Relaxed surfaces of MgBiPt (F-43m)

Miller indices refer to the conventional cell with roughly a = 6.5 Å. A slab's termination, or an adsorbate's site, needn't be the most stable one. Unless it was free, the lattice is the bulk crystal's, which may come from another functional.

A (111) slab (2 Bi, 2 Mg and 2 Pt atoms), relaxed in RPBE with the first 3 atoms held:
6
Lattice="4.6548 0 0 -2.3274 4.0311 0 0 0 20.1609" pbc="T T F"
Bi 0 2.687 5.949
Pt 2.327 1.344 6.93
Mg 0 0 7.88
Bi 2.327 1.344 9.79
Pt 0 0 10.686
Mg 0 2.687 11.417

A (111) slab (2 Bi, 2 Mg and 2 Pt atoms), relaxed in RPBE with the first 3 atoms held:
6
Lattice="4.6548 0 0 -2.3274 4.0311 0 0 0 20.1609" pbc="T T F"
Mg 0 2.687 6.222
Pt 0 0 6.93
Bi 2.327 1.344 7.88
Mg 0 0 9.836
Pt 2.327 1.344 10.683
Bi 0 2.687 11.708

A (111) slab with H added as an adsorbate (6 Bi, 1 H, 6 Mg and 6 Pt atoms), relaxed in RPBE with the first 9 atoms held:
19
Lattice="0 8.0623 0 -6.9822 4.0311 0 0 0 20.1609" pbc="T T F"
Bi -4.655 2.687 5.949
Bi 0 2.687 5.949
Bi -2.327 6.719 5.949
Pt -2.327 1.344 6.93
Pt -4.655 5.375 6.93
Pt 0 5.375 6.93
Mg 0 0 7.88
Mg -2.327 4.031 7.88
Mg -4.655 8.062 7.88
Bi -2.299 1.327 9.794
Bi -4.683 5.381 9.784
Bi -0.019 5.396 9.784
Pt -2.352 4.038 10.665
Pt -4.673 8.08 10.665
Pt -0.042 0.024 10.926
Mg -4.669 2.695 11.459
Mg -0.014 2.72 11.457
Mg -2.362 6.715 11.457
H -6.395 3.692 12.414

A (111) slab with H added as an adsorbate (6 Bi, 1 H, 6 Mg and 6 Pt atoms), relaxed in RPBE with the first 9 atoms held:
19
Lattice="0 8.0623 0 -6.9822 4.0311 0 0 0 20.1609" pbc="T T F"
Mg -4.655 2.687 6.222
Mg 0 2.687 6.222
Mg -2.327 6.719 6.222
Pt 0 0 6.93
Pt -2.327 4.031 6.93
Pt -4.655 8.062 6.93
Bi -2.327 1.344 7.88
Bi -4.655 5.375 7.88
Bi 0 5.375 7.88
Mg -0.037 0.021 9.852
Mg -2.326 3.988 9.852
Mg -4.617 8.083 9.852
Pt -4.654 5.374 10.654
Pt -6.981 9.405 10.654
Pt -2.327 1.344 10.773
Bi -4.735 2.734 11.705
Bi -2.326 6.625 11.706
Bi -6.9 6.765 11.706
H -2.328 1.344 12.364

A (110) slab (4 Bi, 4 Mg and 4 Pt atoms), relaxed in RPBE:
12
Lattice="4.6548 0 0 0 6.5828 0 0 0 21.4422" pbc="T T F"
Bi 0 3.274 7.044
Pt 2.327 1.709 7.442
Mg 0 0.197 7.524
Pt 0 4.81 9.456
Mg 2.327 3.248 9.573
Bi 2.327 6.51 9.613
Bi 0 3.218 11.83
Mg 0 6.539 11.869
Pt 2.327 1.519 11.987
Mg 2.327 3.488 13.918
Pt 0 5.001 14
Bi 2.327 6.566 14.398

A (110) slab with H added as an adsorbate (8 Bi, 1 H, 8 Mg and 8 Pt atoms), relaxed in RPBE with the first 12 atoms held:
25
Lattice="4.6548 6.5828 0 -4.6548 6.5828 0 0 0 21.4422" pbc="T T F"
Bi 0 3.274 5.794
Bi 0 9.857 5.794
Pt -2.327 8.292 6.192
Pt 2.327 8.292 6.192
Mg 0 0.197 6.274
Mg 0 6.78 6.274
Pt 0 4.81 8.206
Pt 0 11.393 8.206
Mg -2.327 9.831 8.323
Mg 2.327 9.831 8.323
Bi -2.327 6.51 8.363
Bi 2.327 6.51 8.363
Bi -0.026 3.23 10.569
Bi 0.003 9.8 10.577
Mg 0.012 13.144 10.6
Mg -0.001 6.493 10.722
Pt 2.326 8.106 10.721
Pt -2.317 8.153 10.689
Mg 2.324 3.45 12.71
Pt -0.021 11.6 12.719
Mg -2.365 3.403 12.755
Pt -0.064 4.817 12.957
Bi -2.26 6.539 13.072
Bi 2.31 6.581 13.118
H 0.648 3.608 13.868

A (110) slab with H added as an adsorbate (8 Bi, 1 H, 8 Mg and 8 Pt atoms), relaxed in RPBE with the first 12 atoms held:
25
Lattice="4.6548 6.5828 0 -4.6548 6.5828 0 0 0 21.4422" pbc="T T F"
Bi 0 3.274 5.794
Bi 0 9.857 5.794
Pt -2.327 8.292 6.192
Pt 2.327 8.292 6.192
Mg 0 0.197 6.274
Mg 0 6.78 6.274
Pt 0 4.81 8.206
Pt 0 11.393 8.206
Mg -2.327 9.831 8.323
Mg 2.327 9.831 8.323
Bi -2.327 6.51 8.363
Bi 2.327 6.51 8.363
Bi 0 9.763 10.542
Bi 0 3.212 10.589
Mg 0 13.112 10.581
Mg 0 6.492 10.666
Pt -2.31 8.081 10.755
Pt 2.31 8.081 10.755
Mg -2.315 3.474 12.668
Mg 2.316 3.474 12.668
Pt 0 11.523 12.692
Pt 0 4.959 12.872
Bi -2.432 6.581 13.152
Bi 2.432 6.581 13.152
H 0 5.789 14.248
